Relaxed structures: Fm-3m RbF(100) on I-42m Cu2CdGeSe4(001)

2 cells of RbF(100) on 1 of Cu2CdGeSe4(001), with [010] along [100]; the film is strained by +3.0% and +3.0% in the plane and −0.9% along its normal. The learned potential PET-MAD placed the film on the substrate, for up to three pairs of terminations. DFT then relaxed up to 6 Å on each side of the interface, with the rest of the substrate held and the rest of the film rigid, and the same atoms of each slab alone.

The interface (4 Cd, 8 Cu, 14 F, 4 Ge, 14 Rb and 16 Se atoms), relaxed in r2SCAN+rVV10:
60
Lattice="5.754 0 0 0 5.754 0 0 0 53.76" pbc="T T F"
Cu 2.879 0.012 7.271
Se 4.601 1.435 7.327
Se 1.166 4.33 7.324
Cd 2.874 2.876 8.779
Ge 5.753 5.752 8.853
Se 1.338 1.329 10.341
Se 4.413 4.424 10.34
Cu 2.877 0 11.59
Cu 0 2.877 11.59
Se 4.204 1.55 12.853
Se 1.55 4.204 12.853
Cd 0 0 14.349
Ge 2.877 2.877 14.349
Se 1.55 1.55 15.845
Se 4.204 4.204 15.845
Cu 2.877 0 17.109
Cu 0 2.877 17.109
Se 4.427 1.327 18.372
Se 1.327 4.427 18.372
Ge 0 0 19.868
Cd 2.877 2.877 19.868
Se 1.327 1.327 21.364
Se 4.427 4.427 21.364
Cu 2.877 0 22.63
Cu 0 2.877 22.618
Se 4.218 1.546 23.877
Se 1.54 4.204 23.878
Ge 2.879 2.874 25.358
Cd 0 5.75 25.408
Se 1.684 1.457 26.876
Se 4.077 4.285 26.88
Cu 0.003 2.869 27.564
F 0.01 2.859 29.671
Rb 0.016 5.735 29.822
Rb 2.89 2.857 29.878
F 2.891 5.735 30.063
Rb 0.029 2.843 32.606
F 2.906 2.844 32.636
F 0.028 5.72 32.596
Rb 2.907 5.721 32.69
F 0.037 2.831 35.408
Rb 2.914 2.831 35.408
Rb 0.037 5.708 35.408
F 2.914 5.708 35.408
Rb 0.037 2.831 38.175
F 2.914 2.831 38.175
F 0.037 5.708 38.175
Rb 2.914 5.708 38.175
F 0.037 2.831 40.943
Rb 2.914 2.831 40.943
Rb 0.037 5.708 40.943
F 2.914 5.708 40.943
Rb 0.047 2.84 43.71
F 2.909 2.832 43.739
F 0.032 5.709 43.739
Rb 2.924 5.717 43.71
F 0.035 2.829 46.435
F 2.912 5.706 46.435
Rb 2.913 2.832 46.482
Rb 0.036 5.709 46.482

The strained slab of Fm-3m RbF(100) alone (14 F and 14 Rb atoms), relaxed in r2SCAN+rVV10:
28
Lattice="5.754 0 0 0 5.754 0 0 0 30.24" pbc="T T F"
Rb 2.929 2.812 6.812
Rb 0.052 5.689 6.812
F 0.052 2.811 6.861
F 2.929 5.688 6.861
Rb 0.053 2.812 9.59
F 2.928 2.812 9.56
F 0.051 5.689 9.56
Rb 2.93 5.689 9.59
F 0.054 2.811 12.354
Rb 2.931 2.811 12.354
Rb 0.054 5.688 12.354
F 2.931 5.688 12.354
Rb 0.054 2.811 15.122
F 2.931 2.811 15.122
F 0.054 5.688 15.122
Rb 2.931 5.688 15.122
F 0.054 2.811 17.889
Rb 2.931 2.811 17.889
Rb 0.054 5.688 17.889
F 2.931 5.688 17.889
Rb 0.065 2.82 20.656
F 2.926 2.812 20.685
F 0.049 5.689 20.685
Rb 2.942 5.697 20.656
F 0.052 2.809 23.381
Rb 2.931 2.811 23.428
Rb 0.054 5.688 23.428
F 2.93 5.686 23.381
